Relaxed structures from a DFT study of C2H2 adsorbed on Rh(111) precovered with 6.0 CO per nm²

They can include metastable forms and reference structures, such as a clean host or a free molecule. Learned potentials proposed many of the starting structures, and made any amorphous part.

A slab (C8H2O6Rh64), relaxed in rev-vdW-DF2 with the first 32 atoms held:
80
Lattice="10.7803 0 0 -5.3901 9.336 0 0 0 22.5" pbc="T T F"
Rh 0 1.556 6
Rh 2.695 1.556 6
Rh 5.39 1.556 6
Rh 8.085 1.556 6
Rh -1.347 3.89 6
Rh 1.347 3.89 6
Rh 4.043 3.89 6
Rh 6.738 3.89 6
Rh -2.695 6.224 6
Rh 0 6.224 6
Rh 2.695 6.224 6
Rh 5.39 6.224 6
Rh -4.043 8.558 6
Rh -1.348 8.558 6
Rh 1.348 8.558 6
Rh 4.043 8.558 6
Rh 1.347 0.778 8.2
Rh 4.043 0.778 8.2
Rh 6.738 0.778 8.2
Rh 9.433 0.778 8.2
Rh 0 3.112 8.2
Rh 2.695 3.112 8.2
Rh 5.39 3.112 8.2
Rh 8.085 3.112 8.2
Rh -1.347 5.446 8.2
Rh 1.347 5.446 8.2
Rh 4.043 5.446 8.2
Rh 6.738 5.446 8.2
Rh -2.695 7.78 8.2
Rh 0 7.78 8.2
Rh 2.695 7.78 8.2
Rh 5.39 7.78 8.2
Rh -1.348 6.992 10.348
Rh 2.681 0.005 10.394
Rh 5.385 0.01 10.359
Rh 8.082 0.009 10.367
Rh 10.769 0.001 10.38
Rh -1.34 2.338 10.36
Rh 1.342 2.335 10.361
Rh 4.043 2.338 10.368
Rh 6.736 2.333 10.36
Rh 0.001 4.67 10.373
Rh 2.697 4.673 10.367
Rh 5.391 4.674 10.383
Rh 8.08 4.673 10.365
Rh 1.351 6.994 10.351
Rh 4.045 7.007 10.366
Rh 6.727 6.997 10.371
Rh -0.001 6.298 12.515
Rh 2.698 1.542 12.589
Rh 8.081 1.547 12.58
Rh 0 1.615 12.566
Rh 5.391 1.59 12.57
Rh -2.657 6.205 12.583
Rh 2.675 6.22 12.581
Rh 5.385 6.269 12.581
Rh -1.325 8.546 12.587
Rh 1.337 8.549 12.584
Rh -1.337 3.894 12.674
Rh 1.35 3.9 12.673
Rh 4.052 3.909 12.665
Rh 6.742 3.888 12.653
Rh -4.035 8.557 12.738
Rh 4.035 8.575 12.7
C 2.855 0.082 14.02
C 7.96 0.066 14.013
C -2.666 4.67 14.047
C 0.018 3.099 14.083
C 5.388 3.085 14.071
C 2.702 4.708 14.057
C 5.92 7.229 14.249
C 5.264 8.444 14.287
H 6.478 6.75 15.063
H 5.176 9.123 15.144
O 2.922 0.117 15.202
O 7.874 0.127 15.193
O 5.393 2.97 15.243
O -2.697 4.817 15.221
O 2.71 4.844 15.229
O 0.012 2.952 15.254

A slab (C8H2O6Rh64), relaxed in rev-vdW-DF2 with the first 32 atoms held:
80
Lattice="10.7803 0 0 -5.3901 9.336 0 0 0 22.5" pbc="T T F"
Rh 0 1.556 6
Rh 2.695 1.556 6
Rh 5.39 1.556 6
Rh 8.085 1.556 6
Rh -1.347 3.89 6
Rh 1.347 3.89 6
Rh 4.043 3.89 6
Rh 6.738 3.89 6
Rh -2.695 6.224 6
Rh 0 6.224 6
Rh 2.695 6.224 6
Rh 5.39 6.224 6
Rh -4.043 8.558 6
Rh -1.348 8.558 6
Rh 1.348 8.558 6
Rh 4.043 8.558 6
Rh 1.347 0.778 8.2
Rh 4.043 0.778 8.2
Rh 6.738 0.778 8.2
Rh 9.433 0.778 8.2
Rh 0 3.112 8.2
Rh 2.695 3.112 8.2
Rh 5.39 3.112 8.2
Rh 8.085 3.112 8.2
Rh -1.347 5.446 8.2
Rh 1.347 5.446 8.2
Rh 4.043 5.446 8.2
Rh 6.738 5.446 8.2
Rh -2.695 7.78 8.2
Rh 0 7.78 8.2
Rh 2.695 7.78 8.2
Rh 5.39 7.78 8.2
Rh 6.736 2.325 10.347
Rh -0.001 4.674 10.348
Rh -0.001 0.006 10.373
Rh 2.694 0.002 10.374
Rh 5.382 0.004 10.363
Rh 8.08 0.003 10.374
Rh 1.353 2.328 10.376
Rh 4.038 2.329 10.364
Rh 9.43 2.329 10.364
Rh 2.691 4.661 10.392
Rh 5.384 4.678 10.365
Rh 8.077 4.671 10.362
Rh -4.041 7.007 10.365
Rh -1.345 7.001 10.37
Rh 1.344 7 10.371
Rh 4.035 7.005 10.36
Rh 8.044 1.605 12.519
Rh 5.411 1.525 12.584
Rh -0.031 1.579 12.628
Rh 2.718 1.591 12.586
Rh -1.427 3.895 12.586
Rh 6.74 3.878 12.582
Rh -0.005 6.181 12.587
Rh 5.381 6.209 12.581
Rh -2.708 6.254 12.572
Rh 2.686 6.274 12.569
Rh 1.382 3.898 12.697
Rh 4.056 3.89 12.667
Rh 1.341 8.548 12.677
Rh -4.049 8.579 12.66
Rh -1.357 8.553 12.658
Rh 4.038 8.574 12.666
C 5.432 4.706 14.011
C -0.003 0.003 14.071
C 5.396 0.022 14.06
C 2.92 2.98 14.094
C -0.112 3.271 14.092
C -0.086 4.681 14.066
C -2.708 7.76 14.069
C 2.699 7.76 14.081
H -0.103 2.705 15.032
H -0.098 5.281 14.992
O 0 0.089 15.249
O 5.378 0.14 15.235
O 5.543 4.764 15.187
O -2.698 7.627 15.24
O 2.849 2.902 15.268
O 2.694 7.626 15.252

A slab (C8H2O6Rh64), relaxed in rev-vdW-DF2 with the first 32 atoms held:
80
Lattice="10.7803 0 0 -5.3901 9.336 0 0 0 22.5" pbc="T T F"
Rh 0 1.556 6
Rh 2.695 1.556 6
Rh 5.39 1.556 6
Rh 8.085 1.556 6
Rh -1.347 3.89 6
Rh 1.347 3.89 6
Rh 4.043 3.89 6
Rh 6.738 3.89 6
Rh -2.695 6.224 6
Rh 0 6.224 6
Rh 2.695 6.224 6
Rh 5.39 6.224 6
Rh -4.043 8.558 6
Rh -1.348 8.558 6
Rh 1.348 8.558 6
Rh 4.043 8.558 6
Rh 1.347 0.778 8.2
Rh 4.043 0.778 8.2
Rh 6.738 0.778 8.2
Rh 9.433 0.778 8.2
Rh 0 3.112 8.2
Rh 2.695 3.112 8.2
Rh 5.39 3.112 8.2
Rh 8.085 3.112 8.2
Rh -1.347 5.446 8.2
Rh 1.347 5.446 8.2
Rh 4.043 5.446 8.2
Rh 6.738 5.446 8.2
Rh -2.695 7.78 8.2
Rh 0 7.78 8.2
Rh 2.695 7.78 8.2
Rh 5.39 7.78 8.2
Rh 5.386 0.002 10.369
Rh 8.093 0.006 10.369
Rh 1.352 2.339 10.364
Rh 4.042 2.338 10.374
Rh 6.724 2.341 10.377
Rh 9.427 2.339 10.374
Rh -0.002 4.656 10.363
Rh 2.703 4.664 10.376
Rh 5.391 4.673 10.37
Rh 8.075 4.667 10.361
Rh -1.359 7.002 10.378
Rh 1.339 7.004 10.367
Rh 4.046 7.001 10.367
Rh 6.73 7.004 10.367
Rh -2.689 9.331 10.351
Rh 5.392 9.33 10.367
Rh -1.361 8.585 12.513
Rh 2.688 1.544 12.588
Rh 8.082 1.539 12.586
Rh -1.359 3.937 12.616
Rh 1.325 3.874 12.582
Rh 4.067 3.914 12.587
Rh 6.745 3.856 12.604
Rh 0.016 6.224 12.576
Rh -4.02 8.538 12.583
Rh 1.333 8.558 12.594
Rh 4.044 8.594 12.585
Rh 5.375 1.548 12.676
Rh -0.003 1.555 12.652
Rh -2.683 6.241 12.709
Rh 2.704 6.224 12.665
Rh 5.379 6.231 12.662
C 9.44 0.732 14.03
C 1.37 2.337 14.006
C 1.332 7.021 14.005
C 4.022 5.43 14.078
C -4.098 7.113 14.06
C 7.963 3.863 14.206
C -2.101 5.051 14.245
C 5.3 1.545 14.521
H 7.89 3.133 15.023
H -1.564 5.465 15.108
O 9.321 0.732 15.208
O 1.455 2.404 15.185
O 1.212 7.068 15.183
O -4.105 7.207 15.239
O 4.028 5.307 15.251
O 5.275 1.554 15.673

A slab (C8H2O6Rh64), relaxed in rev-vdW-DF2 with the first 32 atoms held:
80
Lattice="10.7803 0 0 -5.3901 9.336 0 0 0 22.5" pbc="T T F"
Rh 0 1.556 6
Rh 2.695 1.556 6
Rh 5.39 1.556 6
Rh 8.085 1.556 6
Rh -1.347 3.89 6
Rh 1.347 3.89 6
Rh 4.043 3.89 6
Rh 6.738 3.89 6
Rh -2.695 6.224 6
Rh 0 6.224 6
Rh 2.695 6.224 6
Rh 5.39 6.224 6
Rh -4.043 8.558 6
Rh -1.348 8.558 6
Rh 1.348 8.558 6
Rh 4.043 8.558 6
Rh 1.347 0.778 8.2
Rh 4.043 0.778 8.2
Rh 6.738 0.778 8.2
Rh 9.433 0.778 8.2
Rh 0 3.112 8.2
Rh 2.695 3.112 8.2
Rh 5.39 3.112 8.2
Rh 8.085 3.112 8.2
Rh -1.347 5.446 8.2
Rh 1.347 5.446 8.2
Rh 4.043 5.446 8.2
Rh 6.738 5.446 8.2
Rh -2.695 7.78 8.2
Rh 0 7.78 8.2
Rh 2.695 7.78 8.2
Rh 5.39 7.78 8.2
Rh 0.002 0.015 10.405
Rh 2.689 0 10.364
Rh 8.088 0.01 10.365
Rh -1.341 2.33 10.377
Rh 1.349 2.326 10.364
Rh 4.044 2.323 10.353
Rh 6.74 2.334 10.362
Rh -2.695 4.67 10.361
Rh -0.008 4.665 10.37
Rh 2.689 4.67 10.373
Rh 5.386 4.683 10.355
Rh -1.354 7.001 10.376
Rh 1.343 6.998 10.364
Rh 4.05 7.007 10.365
Rh 6.732 7.005 10.365
Rh 0.002 9.334 10.37
Rh 5.371 1.605 12.513
Rh 2.704 1.538 12.582
Rh 8.063 1.536 12.572
Rh -1.366 3.911 12.64
Rh 1.34 3.884 12.588
Rh 4.072 3.865 12.59
Rh 6.708 3.86 12.604
Rh -2.698 6.2 12.602
Rh 2.703 6.197 12.59
Rh 5.408 6.232 12.578
Rh 0.011 6.253 12.563
Rh 0.003 1.608 12.67
Rh -4.034 8.535 12.658
Rh 4.044 8.54 12.671
Rh -1.335 8.564 12.675
Rh 1.347 8.554 12.668
C 8.069 0.005 14.05
C 2.702 4.663 13.957
C 2.738 0.007 14.056
C 5.366 7.728 14.074
C 0.028 7.769 14.072
C 7.901 3.938 14.213
C -2.174 5.129 14.216
C 0.02 1.925 14.493
H 7.788 3.241 15.054
O 2.696 4.647 15.143
H -1.631 5.582 15.056
O 2.708 0.133 15.23
O 8.075 0.167 15.222
O 0.01 7.609 15.243
O 5.383 7.622 15.248
O 0.014 2.095 15.632
